Relaxed structures: P42/mnm FeGa3(001) on Pa-3 RuTe2(100)

1 cell of FeGa3(001) on 1 of RuTe2(100), with [010] along [010]; the film is strained by +4.0% and +4.0% in the plane and −4.0% along its normal. The learned potential PET-MAD placed the film on the substrate, for up to three pairs of terminations. DFT then relaxed up to 6 Å on each side of the interface, with the rest of the substrate held and the rest of the film rigid, and the same atoms of each slab alone.

The interface (14 Fe, 42 Ga, 14 Ru and 28 Te atoms), relaxed in r2SCAN+rVV10:
98
Lattice="6.4169 0 0 0 6.4169 0 0 0 57.6" pbc="T T F"
Te 5.562 2.361 7.181
Te 4.054 5.566 7.18
Ru 6.342 0.066 8.15
Ru 3.275 3.271 8.15
Te 2.391 0.839 8.732
Te 0.813 4.051 8.727
Te 5.585 0.839 10.419
Te 4.038 4.048 10.417
Ru 6.411 3.206 11.205
Ru 3.214 6.415 11.205
Te 2.395 2.395 12.019
Te 0.814 5.603 12.019
Te 5.603 2.395 13.6
Te 4.022 5.603 13.6
Ru 0 0 14.414
Ru 3.208 3.208 14.414
Te 2.395 0.814 15.227
Te 0.814 4.022 15.227
Te 5.603 0.814 16.808
Te 4.022 4.022 16.808
Ru 3.208 0 17.622
Ru 0 3.208 17.622
Te 2.395 2.395 18.436
Te 0.814 5.603 18.436
Te 5.603 2.395 20.017
Te 4.022 5.603 20.017
Ru 0 0 20.83
Ru 3.208 3.208 20.83
Te 2.395 0.814 21.644
Te 0.814 4.022 21.644
Te 5.612 0.823 23.237
Te 4.034 4.037 23.221
Ru 3.214 0.02 24.038
Ru 0.013 3.212 24.048
Te 2.387 2.399 24.791
Te 0.825 5.609 24.866
Te 4.028 5.648 26.445
Te 5.619 2.392 26.493
Ru 3.222 3.277 27.104
Ru 6.409 6.393 27.299
Te 2.344 0.978 28.131
Te 0.89 4.075 28.127
Ga 5.106 0.189 29.287
Ga 3.512 3.41 29.463
Fe 3.406 1.215 30.552
Ga 5.622 2.453 30.62
Fe 1.355 3.372 30.64
Ga 2.316 5.534 30.718
Ga 1.306 1.314 31.967
Ga 4.58 0.074 32.249
Ga 3.261 3.202 32.172
Ga 0.081 4.592 32.191
Fe 0.137 0.114 33.707
Ga 5.584 2.319 33.717
Fe 4.533 4.5 33.718
Ga 2.332 5.531 33.739
Ga 4.562 0.081 35.174
Ga 0.105 4.549 35.185
Ga 1.366 1.324 35.345
Ga 3.31 3.288 35.341
Fe 3.35 1.292 36.814
Ga 5.547 2.306 36.813
Fe 1.325 3.325 36.81
Ga 2.347 5.51 36.817
Ga 1.368 1.328 38.283
Ga 3.32 3.284 38.277
Ga 0.112 4.549 38.439
Ga 4.565 0.078 38.45
Fe 0.148 0.113 39.912
Ga 5.556 2.314 39.917
Fe 4.53 4.506 39.91
Ga 2.336 5.519 39.916
Ga 4.562 0.081 41.373
Ga 0.105 4.549 41.384
Ga 1.366 1.324 41.544
Ga 3.31 3.288 41.54
Fe 3.35 1.292 43.013
Ga 5.547 2.306 43.012
Fe 1.325 3.325 43.008
Ga 2.347 5.51 43.016
Ga 1.368 1.328 44.482
Ga 3.32 3.284 44.476
Ga 4.565 0.078 44.649
Ga 0.112 4.549 44.638
Fe 0.135 0.106 46.101
Fe 4.533 4.505 46.1
Ga 5.563 2.302 46.161
Ga 2.333 5.537 46.166
Ga 4.555 0.027 47.618
Ga 0.121 4.538 47.585
Ga 3.318 3.263 47.677
Ga 1.328 1.296 47.796
Fe 3.308 1.333 49.092
Fe 1.299 3.35 49.233
Ga 5.626 1.837 49.345
Ga 2.329 5.581 49.402
Ga 5.878 4.213 50.361
Ga 3.388 3.28 50.451

The strained slab of P42/mnm FeGa3(001) alone (14 Fe and 42 Ga atoms), relaxed in r2SCAN+rVV10:
56
Lattice="6.4169 0 0 0 6.4169 0 0 0 34.56" pbc="T T F"
Ga 3.358 3.469 6.739
Ga 4.201 5.957 6.781
Ga 5.621 2.337 7.833
Fe 3.373 1.383 7.941
Ga 1.877 5.576 7.909
Fe 1.431 3.255 8.107
Ga 1.323 1.28 9.36
Ga 3.32 3.347 9.537
Ga 4.585 0.115 9.593
Ga 0.06 4.522 9.565
Fe 0.157 0.117 11.071
Ga 5.615 2.329 11.074
Fe 4.564 4.53 11.092
Ga 2.353 5.559 11.066
Ga 4.592 0.098 12.541
Ga 0.135 4.566 12.552
Ga 1.396 1.341 12.712
Ga 3.339 3.305 12.708
Fe 3.38 1.31 14.181
Ga 5.577 2.323 14.18
Fe 1.355 3.343 14.177
Ga 2.377 5.527 14.184
Ga 3.349 3.301 15.644
Ga 1.398 1.345 15.65
Ga 4.595 0.095 15.817
Ga 0.142 4.566 15.806
Fe 0.178 0.13 17.279
Ga 5.585 2.332 17.284
Fe 4.56 4.523 17.277
Ga 2.366 5.536 17.282
Ga 4.592 0.098 18.74
Ga 0.135 4.566 18.751
Ga 1.396 1.341 18.911
Ga 3.339 3.305 18.907
Fe 3.38 1.31 20.38
Ga 5.577 2.323 20.379
Fe 1.355 3.343 20.375
Ga 2.377 5.527 20.383
Ga 1.398 1.345 21.849
Ga 3.349 3.301 21.843
Ga 4.595 0.095 22.016
Ga 0.142 4.566 22.005
Fe 0.165 0.123 23.468
Ga 5.592 2.319 23.528
Fe 4.563 4.522 23.467
Ga 2.362 5.555 23.532
Ga 4.585 0.044 24.985
Ga 3.347 3.28 25.044
Ga 0.151 4.555 24.952
Ga 1.357 1.314 25.162
Fe 3.338 1.351 26.459
Fe 1.329 3.367 26.6
Ga 5.656 1.855 26.712
Ga 2.359 5.598 26.769
Ga 5.908 4.23 27.728
Ga 3.418 3.297 27.818

The interface (14 Fe, 42 Ga, 14 Ru and 28 Te atoms), relaxed in r2SCAN+rVV10:
98
Lattice="6.4169 0 0 0 6.4169 0 0 0 57.6" pbc="T T F"
Te 5.562 2.361 7.17
Te 4.054 5.566 7.169
Ru 6.342 0.066 8.139
Ru 3.275 3.271 8.139
Te 2.391 0.839 8.721
Te 0.813 4.051 8.716
Te 5.585 0.839 10.408
Te 4.038 4.048 10.406
Ru 6.411 3.206 11.194
Ru 3.214 6.415 11.194
Te 2.395 2.395 12.008
Te 0.814 5.603 12.008
Te 5.603 2.395 13.589
Te 4.022 5.603 13.589
Ru 0 0 14.403
Ru 3.208 3.208 14.403
Te 2.395 0.814 15.217
Te 0.814 4.022 15.217
Te 5.603 0.814 16.797
Te 4.022 4.022 16.797
Ru 3.208 0 17.611
Ru 0 3.208 17.611
Te 2.395 2.395 18.425
Te 0.814 5.603 18.425
Te 5.603 2.395 20.006
Te 4.022 5.603 20.006
Ru 0 0 20.82
Ru 3.208 3.208 20.82
Te 2.395 0.814 21.634
Te 0.814 4.022 21.634
Te 5.588 0.809 23.19
Te 4.017 4.019 23.228
Ru 0.006 3.216 23.996
Ru 3.191 6.403 24.04
Te 0.805 5.61 24.828
Te 2.409 2.353 24.887
Te 5.628 2.342 26.311
Te 4.006 5.608 26.502
Ru 0.002 0.006 27.142
Ru 3.322 3.091 27.354
Te 0.841 4.153 27.918
Te 1.991 0.944 28.581
Ga 5.122 2.338 29.063
Ga 3.528 4.542 29.239
Fe 0.303 1.392 30.537
Ga 4.658 0.242 30.62
Ga 1.207 3.657 30.629
Fe 2.431 5.896 30.662
Ga 2.384 1.468 32.011
Ga 0.402 5.853 32.021
Ga 5.539 2.639 32.213
Ga 3.571 4.62 32.293
Ga 4.605 0.431 33.707
Fe 3.583 2.638 33.703
Ga 1.377 3.619 33.725
Fe 5.613 4.639 33.694
Ga 5.576 2.666 35.175
Ga 3.615 4.615 35.164
Ga 2.363 1.405 35.33
Ga 0.419 5.858 35.335
Ga 4.601 0.423 36.802
Fe 0.379 1.442 36.799
Ga 1.401 3.627 36.806
Fe 2.404 5.826 36.803
Ga 2.373 1.401 38.267
Ga 0.421 5.861 38.273
Ga 5.582 2.666 38.429
Ga 3.618 4.612 38.44
Ga 4.609 0.431 39.907
Fe 3.584 2.622 39.9
Ga 1.389 3.636 39.905
Fe 5.618 4.647 39.902
Ga 5.576 2.666 41.374
Ga 3.615 4.615 41.363
Ga 2.363 1.405 41.529
Ga 0.419 5.858 41.534
Ga 4.601 0.423 43.001
Fe 0.379 1.442 42.998
Ga 1.401 3.627 43.005
Fe 2.404 5.826 43.002
Ga 2.373 1.401 44.466
Ga 0.421 5.861 44.472
Ga 5.582 2.666 44.628
Ga 3.618 4.612 44.639
Fe 3.591 2.626 46.093
Fe 5.609 4.645 46.092
Ga 4.603 0.428 46.154
Ga 1.389 3.632 46.161
Ga 5.578 2.652 47.555
Ga 3.617 4.619 47.551
Ga 2.42 1.449 47.803
Ga 0.366 5.816 47.798
Fe 0.378 1.437 49.144
Fe 2.406 5.827 49.142
Ga 4.599 0.425 49.346
Ga 1.39 3.632 49.35
Ga 5.475 2.758 50.459
Ga 3.722 4.513 50.461

The strained slab of P42/mnm FeGa3(001) alone (14 Fe and 42 Ga atoms), relaxed in r2SCAN+rVV10:
56
Lattice="6.4169 0 0 0 6.4169 0 0 0 34.56" pbc="T T F"
Ga 5.529 2.714 6.699
Ga 3.736 4.508 6.696
Ga 4.634 0.402 7.854
Ga 1.426 3.611 7.854
Fe 0.432 1.397 8.029
Fe 2.419 5.825 8.029
Ga 2.497 1.471 9.33
Ga 0.355 5.75 9.33
Ga 5.617 2.626 9.629
Ga 3.652 4.595 9.627
Ga 4.639 0.404 11.088
Fe 3.627 2.604 11.083
Ga 1.425 3.609 11.079
Fe 5.641 4.618 11.083
Ga 3.651 4.59 12.546
Ga 5.612 2.641 12.557
Ga 2.399 1.38 12.713
Ga 0.455 5.833 12.717
Ga 4.636 0.398 14.185
Fe 0.415 1.417 14.181
Ga 1.437 3.602 14.189
Fe 2.44 5.801 14.185
Ga 2.409 1.376 15.649
Ga 0.457 5.837 15.655
Ga 5.618 2.641 15.811
Ga 3.654 4.587 15.822
Ga 4.645 0.406 17.289
Fe 3.62 2.598 17.282
Ga 1.425 3.611 17.287
Fe 5.654 4.622 17.284
Ga 3.651 4.59 18.745
Ga 5.612 2.641 18.756
Ga 2.399 1.38 18.912
Ga 0.455 5.833 18.916
Ga 4.636 0.398 20.384
Fe 0.415 1.417 20.381
Ga 1.437 3.602 20.388
Fe 2.44 5.801 20.384
Ga 2.409 1.376 21.848
Ga 0.457 5.837 21.854
Ga 5.618 2.641 22.01
Ga 3.654 4.587 22.021
Ga 4.639 0.403 23.536
Fe 3.627 2.601 23.475
Ga 1.425 3.607 23.544
Fe 5.645 4.62 23.474
Ga 5.614 2.627 24.938
Ga 3.653 4.594 24.933
Ga 2.456 1.424 25.185
Ga 0.402 5.791 25.18
Fe 0.414 1.412 26.527
Fe 2.442 5.802 26.524
Ga 4.635 0.4 26.728
Ga 1.426 3.607 26.732
Ga 5.511 2.733 27.841
Ga 3.758 4.488 27.843
